Relaxed structures from a DFT study of one triplet O2 molecule in amorphous Al2SiO5

They can include metastable forms, forms that only their symmetry keeps from distorting, and reference structures, such as a clean host or a free molecule. Many lattices were held, and may come from another functional. Learned potentials proposed many of the starting structures, and made any amorphous part.

A cell of the film with one added O2 (28 Al, 72 O and 14 Si atoms, net moment 2 μB), relaxed in r2SCAN+rVV10:
114
Lattice="11.0109 -0.311 -0.2286 -0.3067 11.0118 0.2055 -0.2306 0.2105 10.8225" pbc="T T T"
Si 9.366 2.685 0.022
O 7.943 6.306 0
O 7.822 2.263 0.344
O 1.314 3.73 0.284
O 9.725 4.356 0.274
Al 2.585 6.635 0.531
O 1.628 0.937 0.585
Al -0.011 7.999 0.715
O 0.882 9.502 0.71
O 10.372 1.925 0.952
O 5.519 1.096 1.091
Al 4.076 9.593 1.089
O 3.554 7.926 1.206
Al 0.339 4.87 1.296
O 0.942 6.517 1.256
O 3.428 5.337 1.423
O 7.699 -0.153 1.457
Si 7.15 1.394 1.538
Al 1.111 2.352 1.613
O 6.116 6.643 1.562
O 9.695 7.639 1.66
Al 7.989 6.826 1.799
Si 1.318 10.596 1.895
O 3.018 2.659 2.049
O 3.05 10.716 2.011
Al 4.118 1.288 2.212
O 5.408 9.129 2.162
Al 4.785 7.399 2.413
Si 3.705 4.133 2.468
O 5.254 3.795 2.633
O 0.723 3.939 2.705
Si 6.835 9.735 2.684
O 1.089 0.895 2.838
O 7.785 8.425 2.834
O 7.26 2.075 2.955
O 8.281 5.651 3.057
Al 9.596 8.663 3.132
O 1.078 9.454 3.124
O 9.623 10.344 3.487
Si 10.877 0.517 3.783
O 4.857 1.238 3.768
O 10.256 1.973 3.905
Al 6.099 2.964 3.93
O 3.101 4.473 3.971
O 4.167 7.116 3.961
O 6.475 10.404 4.067
Al 0.204 3.694 4.376
Si 8.517 5.046 4.498
O 10.384 7.841 4.466
Al 1.125 8.517 4.535
O 10.176 4.759 4.648
Si 5.55 0.042 4.676
Al 3.034 6.087 4.709
O 1.436 6.79 4.773
O 7.418 3.948 4.948
O 4.187 9.903 5.208
O 5.084 3.345 5.37
O 0.56 0.595 5.503
O 1.43 3.434 5.645
O 8.166 9.064 5.552
O 8.639 6.181 5.737
Al -0.293 6.679 5.674
Al 3.337 3.619 5.767
O 6.216 0.845 5.865
O 8.256 10.231 5.903
O 1.671 9.253 6.078
O 3.46 5.449 6.304
Al 3.401 9.162 6.527
Al 6.27 3.827 6.59
O 3.092 2.08 6.768
O 10.192 2.256 6.78
O 6.313 5.716 6.762
Al 0.954 2.163 6.877
Al 0.497 10.335 6.919
Si 7.804 6.309 7.166
O 0.15 7.186 7.224
O 7.42 2.654 7.365
Al 6.672 0.76 7.511
Al 4.654 6.132 7.467
O 4.221 7.921 7.541
O 10.103 9.673 7.619
O 7.631 7.767 7.703
O 1.596 0.509 7.795
Si 8.971 2.226 7.788
O 4.911 4.049 7.801
Si 3.466 0.948 7.889
O 3.461 10.324 7.865
O 8.498 0.612 7.995
O 6.129 10.065 8.196
O 5.16 1.304 8.346
O 8.424 5.35 8.296
O 1.113 2.733 8.711
Si 9.353 10.47 8.807
Al 0.547 6.949 8.855
Al 7.155 8.845 8.922
Al 4.648 9.365 8.918
O 0.256 5.234 9.063
O 9.274 2.845 9.244
Si 4.418 4.233 9.322
O 2.838 4.574 9.264
O 10.621 0.397 9.399
O 3.077 1.266 9.484
Si 1.301 4.127 9.488
O 5.025 5.787 9.466
Al 1.271 1.128 9.613
O 2.008 7.335 9.732
Al 9.036 5.832 9.845
O 10.231 7.142 9.787
O 5.759 8.247 9.848
O 8.481 9.516 9.751
Al 4.757 1.36 10.12
O 4.856 3.137 10.349
O 4.352 10.417 10.389
Al 5.965 6.712 10.627

A cell of the film with one added O2 (28 Al, 72 O and 14 Si atoms, net moment 2 μB), relaxed in r2SCAN+rVV10:
114
Lattice="11.0109 -0.311 -0.2286 -0.3067 11.0118 0.2055 -0.2306 0.2105 10.8225" pbc="T T T"
Si 9.374 2.571 0.005
Al 6.259 6.481 0.032
O 9.785 4.256 0.207
O 8.014 6.325 0.213
O 7.838 2.082 0.348
O 1.356 3.6 0.279
O 1.584 0.81 0.612
Al 2.703 6.506 0.608
O 0.963 9.374 0.741
Al 0.067 7.878 0.798
O 10.38 1.829 0.947
O 5.493 0.942 1.13
Al 4.108 9.497 1.208
Al 0.398 4.76 1.267
O 1.018 6.4 1.293
O 3.638 7.81 1.342
Si 7.126 1.255 1.56
Al 1.111 2.241 1.63
O 3.393 5.177 1.554
O 7.397 10.744 1.727
O 7.614 4.172 1.811
O 6.199 6.696 1.778
O 9.801 7.561 1.776
Si 1.294 10.496 1.928
Al 8.06 6.864 1.986
O 3.005 2.496 2.103
O 3.017 10.592 2.108
Al 4.133 1.155 2.297
O 8.603 3.719 2.379
O 5.411 9.131 2.381
Si 3.692 3.96 2.541
Al 4.844 7.385 2.616
O 0.736 3.834 2.699
O 5.22 3.569 2.771
Si 6.905 9.685 2.839
O 1.055 0.793 2.867
O 7.9 8.435 2.916
O 7.18 1.847 3.023
Al 9.724 8.633 3.226
O 0.908 9.353 3.163
O 8.247 5.937 3.443
O 9.58 10.295 3.66
Si 10.868 0.469 3.841
O 4.868 1.061 3.859
O 10.246 1.922 3.925
O 3.08 4.301 4.035
Al 6.084 2.753 4.084
O 4.143 7.01 4.111
O 6.643 10.269 4.286
Al 0.217 3.627 4.379
Si 8.556 4.979 4.644
O 10.386 7.799 4.631
Al 1.117 8.402 4.574
O 10.215 4.689 4.659
Al 2.974 5.934 4.725
O 1.407 6.678 4.788
O 7.446 3.844 5
Si 5.334 10.921 4.977
O 4.301 9.762 5.315
O 0.61 0.572 5.535
O 5.083 3.251 5.532
O 1.408 3.321 5.673
Al 3.287 3.467 5.784
Al -0.286 6.607 5.799
O 6.269 0.833 5.896
O 8.819 5.96 5.989
O 1.712 9.2 6.045
O 3.397 5.273 6.31
O 6.344 5.731 6.59
Al 3.41 9.035 6.564
Al 6.308 3.821 6.673
O 3.063 1.964 6.827
O 10.161 2.152 6.783
Al 0.921 2.04 6.887
Al 0.476 10.228 6.883
Si 7.766 6.336 7.191
Al 4.654 6.029 7.268
O 0.299 7.165 7.299
O 7.398 2.614 7.439
O 7.598 7.872 7.419
O 4.208 7.754 7.541
O 9.992 9.642 7.451
Al 6.619 0.681 7.561
O 1.577 0.353 7.815
Si 8.944 2.121 7.788
Si 3.401 0.792 7.931
O 3.423 10.158 7.935
O 8.446 0.514 7.975
O 5.113 4.36 8.035
O 6.047 9.987 8.224
O 5.094 1.195 8.363
O 8.173 5.492 8.496
O 1.09 2.582 8.733
Si 9.307 10.346 8.726
Al 7.12 8.743 8.806
Al 0.64 6.837 8.932
O 0.324 5.119 9.03
Al 4.618 9.217 8.988
O 9.277 2.733 9.234
O 2.872 4.409 9.226
O 10.587 0.211 9.379
O 3.032 1.062 9.537
Si 1.338 3.99 9.476
Si 4.454 4.231 9.54
Al 1.227 0.974 9.64
O 8.459 9.353 9.65
O 2.1 7.219 9.817
O 5.801 8.057 9.783
O 10.3 7.041 9.852
Al 9.007 5.841 9.968
Al 4.71 1.202 10.148
O 4.905 5.603 10.229
O 4.833 2.942 10.348
O 4.366 10.252 10.47
